Relaxed structures from a DFT study of Na on Cu's site in Cu2O (Pn-3m)

They can include metastable forms, forms that only their symmetry keeps from distorting, and reference structures, such as a clean host or a free molecule. Many lattices were held, and may come from another functional. Learned potentials proposed many of the starting structures, and made any amorphous part.

A supercell with the defect (79 Cu, 1 Na and 40 O atoms), relaxed in r2SCAN:
120
Lattice="-8.494 4.247 8.494 8.494 -8.494 4.247 8.494 4.247 8.494" pbc="T T T"
Cu 2.114 -0.028 2.144
O 3.195 -1.078 3.194
Cu 6.381 -6.36 4.244
Cu 4.23 -4.252 4.241
Cu 2.119 -2.133 4.243
Cu -0.008 0.005 4.236
Cu 4.248 -0.01 4.254
O 5.28 -3.195 5.315
O -3.206 1.077 5.294
O 1.048 1.073 5.293
O 5.308 1.052 5.315
Cu -2.148 0.002 6.346
Cu -0.025 2.149 6.336
Cu 8.481 -6.38 6.377
Cu 6.359 -4.253 6.361
Cu 4.229 -2.12 6.37
Cu 2.109 0.01 6.357
Cu 6.377 -0.001 6.374
Cu -4.258 2.13 6.374
Cu 4.256 2.136 6.358
O 7.425 -5.304 7.424
O -1.095 -1.077 7.398
O 3.168 -1.051 7.428
O 7.458 -1.062 7.414
O -5.311 3.188 7.445
O -1.088 3.211 7.402
O 3.211 3.233 7.391
O 7.408 3.175 7.442
Cu 2.114 -2.182 8.419
Cu 4.296 0.001 8.422
Cu -0.095 0.107 8.38
Cu 2.031 2.233 8.38
Cu 6.361 -6.361 8.487
Cu 10.619 -6.368 8.49
Cu 4.227 -4.255 8.461
Cu 8.488 -4.239 8.48
Cu 6.379 -2.116 8.46
Cu 10.616 -2.11 8.489
Cu 8.498 0.003 8.491
Cu -2.146 2.145 8.47
Cu 6.348 2.112 8.503
Cu -4.223 4.216 8.523
Cu 8.475 4.228 8.504
O 0.926 1.212 9.391
O 5.305 -3.188 9.493
O 9.539 -3.166 9.536
O 1.071 -3.167 9.565
O 5.282 1.048 9.562
O -3.175 1.066 9.553
O 9.548 1.066 9.559
Cu -0.078 2.211 10.524
Cu 2.127 -4.24 10.627
Cu 6.354 -4.241 10.571
Cu 10.622 -4.212 10.587
Cu -0.062 -2.184 10.623
Cu 8.48 -2.117 10.611
Cu 12.738 -2.119 10.611
Cu -2.117 0.004 10.617
Na 2.14 -0.006 10.602
Cu 6.358 -0.006 10.62
Cu 10.61 0.002 10.613
Cu -4.239 2.118 10.617
Cu 8.484 2.123 10.619
Cu 4.304 2.19 10.614
Cu 2.115 4.252 10.609
Cu 6.363 4.253 10.619
Cu 4.335 -2.217 10.71
Cu -2.104 4.231 10.663
O -1.046 -1.052 11.678
O 7.418 -1.068 11.68
O 11.67 -1.063 11.668
O -1.053 3.179 11.74
O 3.177 3.182 11.668
O 7.423 3.188 11.674
O 3.335 -1.213 11.843
Cu 8.468 -4.217 12.713
Cu 12.752 -4.225 12.731
Cu 10.606 -2.118 12.733
Cu 8.482 -0.007 12.736
Cu 6.377 2.128 12.747
Cu 4.237 4.251 12.729
Cu 2.221 -2.229 12.849
Cu 6.394 -2.15 12.767
Cu -0.048 -0.003 12.806
Cu -2.131 2.105 12.765
Cu 2.136 2.187 12.807
Cu 0.015 4.253 12.775
Cu -2.118 6.36 12.754
Cu 4.353 -0.107 12.857
O 1.034 -3.224 13.833
O 5.339 -3.218 13.834
O 9.548 -3.182 13.791
O 13.812 -3.173 13.799
O 1.086 1.05 13.793
O 5.347 1.078 13.844
O 9.543 1.058 13.791
O 1.069 5.328 13.827
Cu 12.734 -2.123 14.85
Cu 10.599 -0.009 14.849
Cu 8.482 2.12 14.849
Cu 4.276 -2.15 14.896
Cu 8.498 -2.126 14.867
Cu 2.143 -0.009 14.868
Cu 6.397 -0.001 14.899
Cu 0.021 2.114 14.853
Cu 4.259 2.13 14.88
Cu 2.133 4.26 14.877
Cu -0.007 6.375 14.883
O 3.202 -1.069 15.934
O 11.658 -1.075 15.905
O 3.193 3.194 15.931
O 7.452 -1.075 15.954
Cu 10.611 -2.121 16.99
Cu 4.254 0 16.995
Cu 8.504 0.004 17.007
Cu 6.364 2.123 16.987
Cu 4.253 4.257 16.99
Cu 2.12 6.369 16.993
O 5.312 1.065 18.055
Cu 6.366 -0.001 19.115
